Relaxed structures: Ir3Be on amorphous HfSiO4

The learned potential PET-MAD made the oxide and the electrode by melting and quenching. DFT then relaxed the atoms toward forces of 0.1 eV/Å.

A periodic stack of oxide and electrode (Be24Hf19Ir72O76Si19), relaxed in r2SCAN:
210
Lattice="10.5 0 0 0 10.5 0 0 0 27.7342" pbc="T T T"
O 10.254 7.644 0.029
Hf 8.453 5.939 0.207
O 1.395 9.965 0.312
O 4.295 8.378 0.445
O 10.143 2.653 0.457
O 7.037 4.61 0.568
Si 5.752 3.714 0.952
O 4.34 4.636 1.046
O 9.362 10.45 1.372
Hf 1.012 6.72 1.558
O 3.104 6.598 1.747
O 7.555 7.2 1.663
Hf 7.789 9.188 1.788
O 5.982 9.862 1.882
Si 1.733 10.01 1.904
O 9.809 5.672 1.967
Si 4.592 9.001 1.956
Hf 9.842 1.776 2.151
O 1.726 4.599 2.257
Si 3.287 5.066 2.287
O 3.278 9.877 2.318
O 5.843 3.055 2.409
O 0.895 8.71 2.455
O 1.206 0.88 2.632
O 8.07 1.918 3.005
O 4.873 7.907 3.105
O 8.716 8.529 3.541
Si 6.982 2.987 3.588
O 7.676 4.473 3.649
O 3.937 4.777 3.73
Hf 7.816 6.467 3.715
O 1.184 6.679 3.661
O 0.043 2.836 3.767
Hf 0.246 4.877 3.86
Hf 0.034 8.2 4.407
Hf 1.52 1.683 4.705
O 9.509 6.278 4.745
O 6.307 2.558 5
O 0.65 10.225 4.984
O 1.736 4.278 5.119
O 6.57 6.966 5.068
Hf 4.762 7.737 5.089
O 3.396 1.877 5.216
Si 3.218 4.957 5.232
O 4.154 9.64 5.204
O 3.267 6.537 5.485
Hf 4.898 2.383 6.382
O 4.135 4.237 6.359
O 0.165 8.35 6.414
O 0.854 1.581 6.521
Si 0.608 10.123 6.736
Si 3.814 9.778 6.778
O 2.24 9.89 7.058
O 4.554 8.366 7.255
O 4.663 0.52 7.47
Be 0.199 1.975 7.808
Be 10.025 8.205 7.811
Ir 9.484 10.431 8.537
Ir 4.366 4.239 8.643
Be 5.21 7.871 8.578
Be 5.238 0.194 8.945
Ir 8.985 2.62 9.035
Ir 6.78 3.664 9.2
Ir 0.754 3.909 9.433
Ir 8.491 7.748 9.359
Ir 6.448 6.202 9.6
Ir 8.919 5.206 9.694
Ir 2.821 8.081 9.668
Be 0.473 9.274 9.706
Ir 7.205 0.925 9.759
Ir 0.432 6.91 9.787
Be 5.13 2.431 9.94
Ir 0.749 1.394 10.005
Ir 2.599 5.461 10.273
Ir 6.162 8.935 10.336
Ir 2.723 10.417 10.328
Ir 2.899 2.737 10.432
Be 4.513 6.922 10.65
Ir 8.703 9.618 11.045
Ir 4.966 4.526 11.129
Ir 4.971 0.64 11.238
Ir 9.702 2.998 11.45
Ir 0.422 5.224 11.796
Ir 7.14 2.691 11.889
Ir 1.827 7.477 11.913
Ir 0.647 9.894 11.914
Be 7.064 0.338 12.06
Ir 8.278 5.197 12.179
Ir 6.327 6.986 12.186
Be 1.124 1.862 12.281
Ir 9.662 7.545 12.338
Ir 4.186 8.638 12.284
Ir 2.687 4.117 12.61
Ir 2.889 0.37 12.879
Ir 9.101 1.053 13.027
Ir 4.664 2.544 13.02
Ir 4.035 6.215 13.245
Ir 7.633 9.146 13.423
Ir 6.154 4.62 13.488
Be 9.89 9.429 13.717
Be 9.706 5.418 13.907
Ir 5.255 0.034 13.987
Ir 0.6 3.443 13.98
Be 7.811 6.807 14.04
Be 7.004 1.491 14.069
Ir 1.454 6.028 14.121
Ir 8.42 3.37 14.2
Ir 1.813 8.729 14.221
Ir 0.829 0.703 14.481
Ir 5.552 7.993 14.506
Ir 3.274 1.609 15.112
Ir 9.943 7.63 15.07
Ir 2.855 4.189 15.303
Ir 5.326 3.249 15.471
Ir 8.997 10.284 15.626
Ir 3.458 6.857 15.733
Be 6.707 9.898 15.702
Ir 6.141 5.803 15.751
Ir 3.603 9.507 15.84
Ir 8.665 5.542 15.959
Ir 10.05 2.277 16.078
Be 1.291 7.107 16.308
Ir 7.536 1.864 16.354
Ir 0.487 4.65 16.375
Ir 7.612 7.912 16.572
Ir 5.176 0.909 16.72
Be 1.621 1.154 16.679
Ir 0.83 9.441 16.652
Be 4.581 4.821 17.035
Ir 3.441 2.72 17.597
Ir 9.954 7.294 17.734
Ir 5.106 7.416 17.703
Ir 2.553 5.355 17.777
Be 9.086 9.322 17.804
Ir 8.711 3.597 18.02
Ir 6.089 3.442 18.1
Ir 6.983 10.151 18.089
Ir 0.989 2.856 18.208
Ir 7.201 5.845 18.172
Ir 2.437 7.946 18.163
Ir 9.617 0.916 18.378
Ir 4.27 9.718 18.352
Ir 1.907 0.249 18.712
Ir 0.15 5.252 18.913
Be 7.513 1.705 18.953
Be 7.453 8.014 19.028
Be 5.07 5.629 19.089
Be 0.359 9.063 19.166
Ir 5.209 1.357 19.275
Be 9.728 2.779 19.794
Be 7.561 4.309 19.783
Hf 2.601 5.538 20.474
O 7.885 7.668 20.518
O 4.634 5.918 20.587
O 10.261 9.143 20.685
Hf 0.172 0.64 21.142
O 2.011 1.263 21.319
O 7.757 4.561 21.329
O 9.58 2.562 21.395
O 2.752 3.821 21.419
Si 9.002 8.421 21.434
Hf 6.396 6.203 21.539
O 4.625 1.808 21.567
Si 3.093 2.325 21.819
O 1.679 6.702 21.774
Si 9.067 3.938 22.141
O 10.335 4.908 22.113
O 8.251 9.625 22.245
O 9.639 7.372 22.485
Si 0.383 6.347 22.647
O 6.7 7.625 22.828
O 0.312 0.134 23.198
O 5.552 5.433 23.171
O 5.7 9.939 23.157
Si 7.082 9.105 23.272
Hf 5.287 1.269 23.453
O 3.175 2.201 23.529
O 7.179 1.706 23.576
O 8.539 3.89 23.676
O 0.728 6.243 24.214
O 3.392 4.59 24.373
Si 7.46 2.987 24.506
Si 4.986 4.931 24.576
Si 2.638 3.213 24.748
O 5.908 3.528 24.744
Si 0.763 10.324 24.699
O 7.756 9.098 24.759
O 1.054 3.28 24.914
O 2.357 10.289 25.005
O 4.916 0.91 25.445
O 0.221 8.867 25.441
O 10.46 0.773 25.868
O 8.216 2.727 25.894
O 4.963 5.723 25.996
Hf 0.793 6.906 26.012
O 5.553 8.703 26.002
O 2.735 7.758 26.125
Si 7.14 8.493 26.137
O 3.237 2.765 26.192
Hf 10.093 3.135 26.29
Hf 3.775 9.59 26.286
O 7.611 6.983 26.488
O 9.853 5.138 26.634
Si 4.395 1.779 26.743
Hf 10.067 9.776 27.235
Hf 3.773 6.547 27.384
O 7.941 9.331 27.36
O 5.509 2.619 27.536
O 1.836 5.893 27.462
O 3.814 0.569 27.617

A periodic stack of oxide and electrode (Be24Hf19Ir72O76Si19), relaxed in r2SCAN:
210
Lattice="10.5 0 0 0 10.5 0 0 0 26.9704" pbc="T T T"
Si 6.265 6.791 0.1
O 5.102 3.733 0.163
Si 3.513 4.03 0.245
O 7.09 5.375 0.158
O 3.099 8.384 0.152
O 3.082 5.607 0.341
Si 2.62 9.927 0.342
Si 6.715 3.799 0.385
O 7.213 8.004 0.571
O 6.365 0.23 0.981
O 10.2 6.511 0.988
Si 3.5 7.027 1.02
Si 10.122 10.394 1.04
O 5.093 6.871 1.241
O 3.6 0.299 1.331
O 1.252 10.06 1.284
O 3.03 3.24 1.595
O 7.263 3.296 1.81
O 10.161 3.782 1.767
O 9.314 9.231 1.761
Si 5.083 0.411 1.996
O 10.144 1.23 1.974
Hf 7.409 9.18 2.154
O 2.754 7.198 2.412
Hf 10.48 5.468 2.645
Hf 8.853 2.773 2.833
O 5.273 9.544 2.901
O 5.146 1.672 2.972
Si 2.998 3.693 3.136
O 7.916 0.553 3.232
Hf 1.343 0.962 3.151
O 1.747 4.709 3.303
O 4.161 4.591 3.764
O 7.175 8.034 3.777
O 9.128 4.624 3.94
O 2.761 2.273 3.961
Hf 2.877 6.38 4.22
O 0.009 2.004 4.345
O 1.277 10.049 4.313
O 0.71 6.695 4.379
O 4.919 6.842 4.638
Si 7.684 0.908 4.788
O 7.819 2.561 4.794
Hf 5.013 8.889 4.82
Hf 4.676 1.732 4.909
O 3.086 8.229 5.102
Si 7.515 7.388 5.22
O 6.233 0.389 5.253
O 3.793 0.029 5.471
O 7.183 5.8 5.462
O 9.05 7.681 5.508
O 8.911 0.376 5.734
Si 10.145 1.435 5.828
Si 10.467 6.958 5.8
O 5.263 3.249 5.931
Hf 8.575 4.284 5.965
Hf 5.13 5.213 5.95
O 3.044 5.433 6.043
O 6.541 8.324 6.181
Hf 2.076 9.512 6.222
O 10.113 5.522 6.516
O 0.924 0.778 6.561
O 0.846 7.973 6.686
O 9.649 2.677 6.753
Be 2.977 5.837 7.485
Be 6.276 8.032 7.676
Be 1.553 1.058 7.927
Be 3.849 7.819 8.151
Be 9.353 2.933 8.303
Ir 5.181 6.024 8.484
Ir 7.55 4.511 8.6
Ir 3.276 9.931 8.738
Ir 10.368 5.234 8.806
Be 9.643 10.204 8.94
Ir 3.223 2.056 9.008
Ir 1.841 7.236 8.963
Ir 7.647 6.965 9.07
Ir 5.191 3.553 9.229
Ir 2.662 4.582 9.309
Ir 0.83 2.822 9.481
Ir 9.951 8.039 9.479
Ir 5.413 0.726 9.696
Ir 5.351 8.508 9.685
Ir 7.674 9.624 9.8
Ir 1.046 0.277 9.96
Ir 9.157 1.407 10.344
Be 9.208 3.87 10.256
Be 2.52 8.81 10.562
Ir 7.157 2.889 10.673
Be 9.558 6.037 10.756
Ir 3.669 6.633 10.781
Ir 6.272 5.53 10.948
Be 4.189 4.341 11.061
Be 2.834 1.38 11.174
Ir 0.758 4.684 11.261
Ir 8.16 7.595 11.511
Ir 9.809 9.615 11.542
Ir 0.96 7.375 11.701
Ir 4.393 10.052 11.729
Ir 6.989 0.564 11.901
Ir 4.935 2.197 11.85
Ir 0.701 2.036 11.965
Ir 5.615 7.774 12.27
Ir 8.698 4.524 12.439
Ir 1.794 10.07 12.44
Be 8.669 2.173 12.65
Be 3.067 7.933 12.619
Ir 2.774 3.396 12.691
Be 6.506 3.889 12.703
Be 2.37 5.743 12.662
Ir 4.655 5.44 13.088
Be 7.097 6.114 13.079
Be 0.135 8.701 13.522
Ir 8.172 9.271 13.507
Ir 10.121 0.529 13.827
Ir 3.599 1.118 13.825
Ir 0.465 4.687 13.838
Ir 9.328 6.725 13.833
Ir 5.672 9.755 13.952
Ir 1.437 7.029 14.416
Be 4.643 7.456 14.425
Ir 7.46 1.119 14.479
Ir 1.438 2.358 14.638
Ir 5.278 3.245 14.552
Ir 3.104 9.111 14.565
Ir 9.33 2.895 14.927
Ir 2.86 4.688 14.955
Ir 7.511 4.843 14.969
Ir 7.034 7.518 14.97
Be 8.749 10.014 15.604
Ir 5.134 5.657 15.742
Ir 0.617 9.26 15.747
Ir 5.245 0.978 15.896
Be 0.192 0.973 16.046
Be 3.479 2.699 16.103
Ir 2.692 0.515 16.32
Ir 5.192 8.859 16.373
Ir 9.468 7.155 16.469
Ir 3.023 7.253 16.465
Ir 7.005 2.746 16.598
Ir 1.004 5.573 16.589
Ir 9.249 4.522 16.928
Ir 0.844 3.085 17.034
Ir 7.096 0.277 17.542
Ir 9.188 1.708 17.527
Ir 3.41 4.867 17.544
Ir 6.866 5.156 17.547
Ir 7.288 7.717 17.632
Ir 9.309 9.483 17.742
Ir 1.002 8.036 17.953
Ir 1.037 0.3 18.143
Ir 4.917 6.894 18.189
Ir 3.255 9.143 18.197
Ir 4.597 0.847 18.311
Ir 2.783 2.51 18.425
Ir 5.235 3.382 18.39
Be 9.236 7.454 18.974
Ir 5.666 9.182 19.02
Be 8.939 0.489 19.399
Hf 0.261 2.592 19.786
Be 3.673 3.921 19.982
O 9.599 4.165 20.146
O 9.248 6.835 20.439
O 9.651 1.033 20.645
O 7.137 5.123 20.976
Si 8.73 5.214 20.955
O 1.517 2.424 21.268
O 3.663 3.971 21.486
O 7.502 0.572 21.785
O 5.799 2.607 22.036
Si 9.711 7.16 22.066
Si 8.984 1.148 22.151
Si 2.529 3.086 22.331
Hf 5.729 4.55 22.279
O 0.754 7.464 22.308
O 9.322 5.607 22.446
Si 6.279 1.213 22.637
O 8.958 2.693 22.627
O 8.739 8.237 22.742
O 5.118 0.124 22.795
O 9.715 0.228 23.223
O 1.69 4.186 23.159
O 4.568 5.879 23.319
O 3.11 1.979 23.371
O 6.304 7.824 23.404
O 1.794 9.877 23.583
O 6.937 4.482 23.813
Hf 1.716 7.853 23.989
Si 7.736 8.224 24.048
Hf 3.62 0.175 24.065
O 7.002 1.625 24.094
Si 5.007 7.19 24.133
O 3.749 8.262 24.143
Hf 8.358 3.368 24.434
Hf 0.316 0.214 24.824
O 0.093 2.24 24.889
O 7.552 9.6 24.876
Hf 1.09 3.99 24.965
O 1.248 6.15 25.086
O 8.304 7.13 25.083
O 0.286 8.505 25.248
O 9.651 4.69 25.376
O 4.931 0.38 25.584
O 5.445 6.929 25.684
Hf 6.786 0.609 25.843
O 2.255 0.146 25.93
O 2.671 3.447 26.002
Hf 9.977 6.662 26.01
O 7.401 2.754 26.269
O 9.631 0.202 26.531

A periodic stack of oxide and electrode (Be24Hf19Ir72O76Si19), relaxed in r2SCAN:
210
Lattice="10.5 0 0 0 10.5 0 0 0 26.6923" pbc="T T T"
Si 9.845 6.477 0.003
Si 2.366 6.989 0.035
O 6.76 0.98 0.222
Hf 6.384 3.023 0.277
O 9.441 8.059 0.302
O 4.57 10.259 0.326
O 9.76 0.456 0.456
O 5.849 6.587 0.454
O 6.772 8.961 0.813
O 4.647 4.204 0.973
O 2.33 8.381 0.952
Si 5.992 10.351 1.122
Hf 2.769 0.035 1.258
O 9.539 5.854 1.498
O 2.747 6.033 1.46
Si 6.218 7.633 1.616
O 0.808 3.728 1.742
O 3.212 1.856 1.822
Hf 2.729 3.782 1.909
Si 9.885 0.602 2.076
O 7.115 3.711 2.08
O 4.885 8.021 2.432
O 0.987 0.355 2.504
O 7.411 7.17 2.548
O 9.377 2.019 2.64
Hf 9.572 4.022 2.624
Hf 9.228 7.851 2.625
O 9.106 9.799 2.635
O 5.889 0.134 2.686
Hf 2.839 7.49 2.871
O 3.122 9.558 3.182
O 0.873 7.727 3.408
Si 6.485 4.017 3.578
O 5.565 5.378 3.574
O 2.888 4.039 3.816
O 10.454 4.921 4.132
O 5.652 2.796 4.216
Hf 5.15 9.569 4.199
Hf 1.913 0.264 4.424
O 7.825 4.371 4.439
O 3.583 6.757 4.556
O 9.207 7.882 4.614
Si 5.168 6.409 4.782
O 1.476 2.093 4.903
O 5.86 7.853 4.902
Si 0.267 8.012 4.968
O 3.82 0.422 5.101
Si 2.372 3.404 5.203
O 0.879 9.436 5.42
O 6.269 10.458 5.618
Si 0.267 5.259 5.689
Hf 5.331 1.734 5.912
O 0.694 6.811 5.94
O 1.56 4.419 6.145
O 3.606 2.997 6.195
O 5.666 5.615 6.161
O 7.082 2.626 6.512
Hf 7.585 4.514 6.547
O 9.51 4.85 6.597
Be 5.486 6.144 7.604
Be 3.377 2.754 7.69
Ir 6.431 10.032 7.713
Ir 8.108 1.538 8.001
Ir 4.458 1.005 8.559
Ir 9.162 3.794 8.917
Ir 6.944 7.782 8.934
Ir 4.401 8.796 8.861
Ir 2.107 9.941 8.895
Ir 10.408 1.45 9.104
Ir 8.576 9.844 9.09
Ir 6.937 5.271 9.159
Ir 0.039 8.373 9.249
Ir 6.488 2.783 9.508
Ir 4.378 6.342 9.536
Ir 3.954 3.634 9.637
Ir 1.139 3.813 9.742
Ir 9.117 6.325 9.879
Be 1.019 6.164 9.973
Ir 2.38 1.623 10.073
Be 8.427 1.585 10.321
Ir 6.204 10.055 10.347
Ir 2.42 7.897 10.445
Be 4.839 1.583 10.59
Be 3.631 9.98 10.689
Be 6.01 7.196 10.872
Be 7.984 8.229 10.956
Ir 0.645 10.255 11.033
Ir 8.266 3.817 11.268
Ir 5.604 4.877 11.369
Ir 2.786 5.187 11.397
Ir 10.494 2.273 11.634
Ir 0.077 5.079 11.827
Ir 10.257 7.838 11.779
Ir 8.527 10.25 11.837
Ir 6.686 1.749 11.989
Ir 3.981 2.865 12.241
Ir 7.976 6.283 12.335
Ir 4.168 7.127 12.322
Be 1.727 3.469 12.475
Ir 4.62 0.265 12.551
Ir 6.32 8.613 12.677
Ir 2.131 1.126 12.787
Be 1.632 6.849 12.904
Ir 2.556 9.043 12.927
Be 8.67 1.951 13.105
Be 8.575 8.452 13.378
Ir 6.856 4.043 13.457
Ir 10.37 0.124 13.581
Be 9.147 4.291 13.658
Be 6.063 6.46 13.658
Ir 4.307 4.946 13.801
Ir 9.968 6.519 14.027
Ir 7.068 0.207 14.188
Ir 0.172 2.692 14.259
Ir 1.587 4.977 14.292
Ir 5.434 2.176 14.514
Ir 2.904 2.773 14.695
Ir 3.346 7.187 14.809
Ir 4.529 9.598 14.826
Ir 0.947 8.475 14.991
Ir 2.195 0.199 15.237
Ir 7.73 5.774 15.225
Ir 6.774 8.175 15.245
Ir 8.005 2.455 15.32
Ir 9.037 9.401 15.451
Be 6.119 4.11 15.644
Be 5.311 6.325 15.913
Ir 9.908 4.459 16.021
Be 3.386 5.018 15.971
Be 1.52 6.427 16.117
Ir 10.076 1.085 16.172
Ir 9.71 7.137 16.465
Be 2.788 8.618 16.513
Ir 6.108 0.76 16.586
Ir 4.3 2.733 16.834
Ir 1.826 2.04 17.042
Ir 5.168 8.577 17.207
Ir 3.727 0.262 17.512
Be 8.088 1.615 17.499
Ir 1.689 4.568 17.515
Ir 7.789 4.093 17.576
Ir 5.353 4.758 17.587
Ir 7.232 6.807 17.598
Ir 7.572 9.378 17.556
Ir 1.188 9.982 17.597
Ir 3.595 6.675 17.818
Ir 1.134 7.48 18.107
Ir 10.071 2.856 18.169
Ir 9.81 5.5 18.452
Ir 9.484 0.204 18.587
Be 3.142 8.863 18.815
Ir 9.223 8.056 18.857
Be 1.175 1.308 19.1
Be 1.494 5.72 19.442
Si 3.907 1.278 19.543
Be 8.094 3.008 19.597
O 4.6 2.745 19.868
O 2.33 1.458 20.127
Si 3.704 6.765 20.102
O 3.573 8.434 20.324
O 2.29 5.993 20.844
O 4.687 0.546 20.886
O 7.475 2.576 20.964
O 4.911 6.366 21.13
Hf 5.471 2.454 21.625
O 10.311 1.604 21.694
Hf 1.712 1.796 22.047
O 1.601 3.775 22.018
Hf 4.222 9.406 22.017
Si 1.642 5.33 22.26
O 8.367 10.141 22.288
O 2.328 10.303 22.29
O 7.245 5.754 22.408
Hf 8.561 1.581 22.492
Si 5.663 5.83 22.464
O 6.096 8.819 22.462
O 5.225 4.254 22.639
O 0.211 5.95 22.608
O 3.751 2.305 22.917
O 2.976 8.018 22.963
Si 7.57 9.008 23.106
O 6.397 1.383 23.162
O 2.699 5.51 23.539
Hf 8.929 5.818 23.471
O 8.519 7.767 23.457
O 8.934 3.56 23.684
O 5.007 6.599 23.777
O 1.398 1.336 24.025
Si 3.422 6.917 24.099
O 4.176 10.102 24.113
Hf 2.056 9.751 24.2
Hf 4.083 3.601 24.359
O 8.869 1.216 24.604
O 0.194 9.343 24.694
O 7.306 9.596 24.694
Hf 5.744 0.469 24.827
Si 9.146 2.758 25.103
O 2.714 7.904 25.274
O 9.06 5.852 25.448
Si 1.484 2.024 25.486
O 5.082 2.224 25.47
O 5.737 4.564 25.492
O 2.591 3.183 25.609
O 0.11 2.804 25.777
Hf 9.161 9.743 25.75
O 3.574 5.931 25.861
O 1.935 0.606 26.211
O 8.128 3.28 26.225
O 0.92 6.388 26.335
Si 4.939 5.416 26.611

A periodic stack of oxide and electrode (Be24Hf19Ir72O76Si19), relaxed in r2SCAN:
210
Lattice="10.5 0 0 0 10.5 0 0 0 27.643" pbc="T T T"
Hf 1.51 8.574 0.056
O 3.552 9.333 0.112
O 1.636 2.506 0.289
Si 8.612 8.425 0.264
Hf 7.319 3.633 0.601
O 5.43 7.278 0.612
O 8.276 10.003 0.556
O 1.037 10.262 0.865
O 4.012 1.196 1.044
Hf 10.485 3.849 1.035
O 2.537 7.229 1.352
O 6.952 1.705 1.58
O 8.281 7.538 1.551
Si 7.376 0.124 1.736
Hf 1.908 1.211 1.79
O 5.493 3.862 1.922
O 8.616 4.574 1.885
Hf 4.543 8.507 1.859
O 5.932 9.969 2.141
O 0.434 5.708 2.266
O 0.225 2.325 2.482
Si 1.688 6.682 2.636
Hf 5.083 1.932 2.711
O 3.038 9.658 2.716
Hf 8.886 6.259 2.964
O 3.136 2.462 3.057
O 8.318 10.489 3.083
O 0.926 8.082 3.171
Hf 5.179 5.178 3.513
O 5.021 7.471 3.495
O 6.968 5.889 3.674
O 2.767 6.077 3.718
Si 1.865 9.312 3.787
O 1.28 0.365 3.856
O 8.339 8.01 4.226
Hf 9.993 1.571 4.303
O 5.773 3.309 4.338
O 4.639 0.904 4.468
Si 8.293 9.616 4.492
O 8.2 2.315 4.557
O 9.4 5.454 4.717
Hf 2.765 1.904 4.999
Hf 6.454 7.449 5.151
O 2.392 8.74 5.168
O 9.501 10.338 5.248
O 6.833 9.602 5.253
Si 6.946 2.869 5.403
O 5.037 5.856 5.434
O 0.776 2.547 5.465
Hf 3.331 7.007 5.565
O 3.146 3.564 5.835
Si 8.694 5.237 6.128
O 7.518 4.124 6.227
O 4.864 8.354 6.159
Hf 5.078 10.396 6.266
O 6.338 1.746 6.434
O 3.147 0.704 6.586
O 7.821 6.587 6.638
O 2.151 6.039 6.707
Hf 1.532 4.176 6.835
O 9.981 4.822 7.044
Be 2.425 1.116 7.905
Be 6.47 1.597 7.97
Be 7.851 6.716 8.234
Be 9.899 4.924 8.586
Be 9.832 9.208 8.76
Ir 5.61 10.142 8.981
Ir 1.709 3.099 9.143
Ir 8.279 0.434 9.164
Ir 4.264 2.117 9.25
Ir 0.538 0.646 9.364
Ir 9.531 2.721 9.469
Ir 9.732 7.158 9.633
Ir 3.043 10.229 9.592
Ir 7.363 8.428 9.743
Ir 7.994 4.945 9.772
Ir 3.541 5.301 9.812
Ir 4.022 7.903 9.796
Ir 6.906 2.618 9.916
Ir 1.063 5.515 10.036
Ir 1.446 8.275 10.33
Ir 5.87 6.222 10.454
Be 2.705 1.956 10.929
Ir 9.538 9.461 11.031
Be 6.993 10.467 10.989
Ir 5.01 3.701 11.16
Ir 4.817 0.544 11.303
Ir 8.722 1.427 11.571
Ir 9.771 4.126 11.605
Be 2.765 6.819 11.57
Ir 1.437 0.092 11.681
Ir 8.289 6.712 11.685
Ir 5.739 8.474 11.82
Be 3.505 9.181 11.794
Ir 2.544 4.46 12.071
Ir 7.188 4.429 12.339
Ir 0.403 6.268 12.43
Ir 0.923 2.429 12.64
Ir 4.861 5.91 12.837
Ir 6.477 1.918 12.909
Ir 3.717 2.16 12.968
Ir 1.798 8.46 13.102
Ir 7.58 10.067 13.194
Ir 9.545 8.254 13.323
Ir 10.085 0.349 13.618
Be 5.18 3.744 13.603
Ir 8.894 2.849 13.769
Be 8.819 5.486 13.758
Ir 4.953 0.017 13.855
Be 0.413 4.512 13.861
Ir 7.042 7.598 13.968
Ir 2.493 6.139 14.163
Ir 4.323 8.095 14.189
Ir 2.22 0.4 14.301
Be 6.466 5.403 14.336
Ir 2.249 3.412 14.709
Be 0.408 2.14 14.913
Ir 10.46 6.581 15.101
Ir 6.855 3.424 15.384
Ir 4.462 4.813 15.441
Ir 8.532 9.149 15.451
Ir 6.908 0.737 15.553
Ir 4.558 2.056 15.621
Ir 1.896 8.419 15.653
Be 5.983 9.173 15.713
Be 8.915 1.798 15.897
Ir 8.043 5.886 15.913
Ir 10.035 4.089 15.979
Be 1.742 5.276 16.126
Ir 0.351 0.23 16.226
Be 3.438 6.826 16.208
Ir 5.747 7.005 16.157
Ir 3.9 10.092 16.266
Be 3.179 3.432 16.91
Ir 10.299 8.486 17.303
Ir 1.897 1.702 17.581
Ir 5.517 3.573 17.638
Ir 8.531 10.454 17.597
Be 7.065 1.78 17.704
Ir 7.856 7.871 17.717
Ir 8.049 4.031 17.807
Ir 9.872 6.018 17.767
Ir 9.907 2.143 17.865
Ir 1.76 6.902 17.929
Ir 1.291 4.288 18.002
Ir 6.01 10.018 17.975
Ir 3.706 5.34 18.083
Ir 4.208 7.921 18.14
Ir 2.146 9.501 18.08
Ir 4.391 1.502 18.394
Ir 6.207 5.858 18.396
Be 3.104 3.316 19.161
Be 2.437 0.689 19.449
Be 8.226 6.087 19.38
Be 8.591 2.805 19.541
Ir 6.218 8.037 19.693
Ir 4.199 9.797 19.912
O 0.411 4.324 20.646
O 2.942 3.289 20.753
O 8.581 5.889 20.928
Hf 4.463 1.845 21.043
O 7.533 9.084 21.013
O 8.582 3.192 21.104
Si 9.481 4.602 21.346
O 6.05 2.851 21.621
Si 1.695 3.938 21.592
O 5.364 0.106 21.705
O 7.85 0.953 22.138
Si 6.891 10.157 22.064
Si 7.488 2.514 22.223
Hf 7.44 7.359 22.169
O 2.173 5.266 22.327
O 1.207 2.784 22.596
O 9.744 4.638 22.904
O 5.841 6.593 23.001
O 2.039 7.796 23.061
O 7.069 9.167 23.37
O 8.895 7.015 23.492
O 3.605 2.431 23.588
Si 2.079 6.279 23.581
O 7.734 3.111 23.676
O 1.724 0.562 23.764
Si 1.986 2.135 23.864
Si 9.649 5.73 24.101
Hf 2.522 9.325 24.195
Si 5.119 6.056 24.341
O 3.503 6.006 24.362
O 5.991 0.979 24.5
O 0.721 5.976 24.476
O 4.423 9.144 24.508
O 5.794 4.548 24.556
Si 7.338 3.989 24.988
Hf 4.793 2.456 25.24
O 1.471 2.841 25.229
O 8.586 5.023 25.161
Hf 6.116 9.685 25.169
O 5.613 6.943 25.609
O 1.744 8.707 25.793
O 3.662 0.991 26.068
O 6.769 3.033 26.187
O 3.622 3.66 26.415
Si 2.031 3.49 26.64
O 7.5 8.035 26.723
O 5.79 10.392 27.04
Si 6.382 6.836 27.054
O 1.095 4.705 27.185
O 6.974 5.391 27.34
Si 4.251 0.238 27.366
O 10.1 8.11 27.447
O 9.097 3.049 27.614
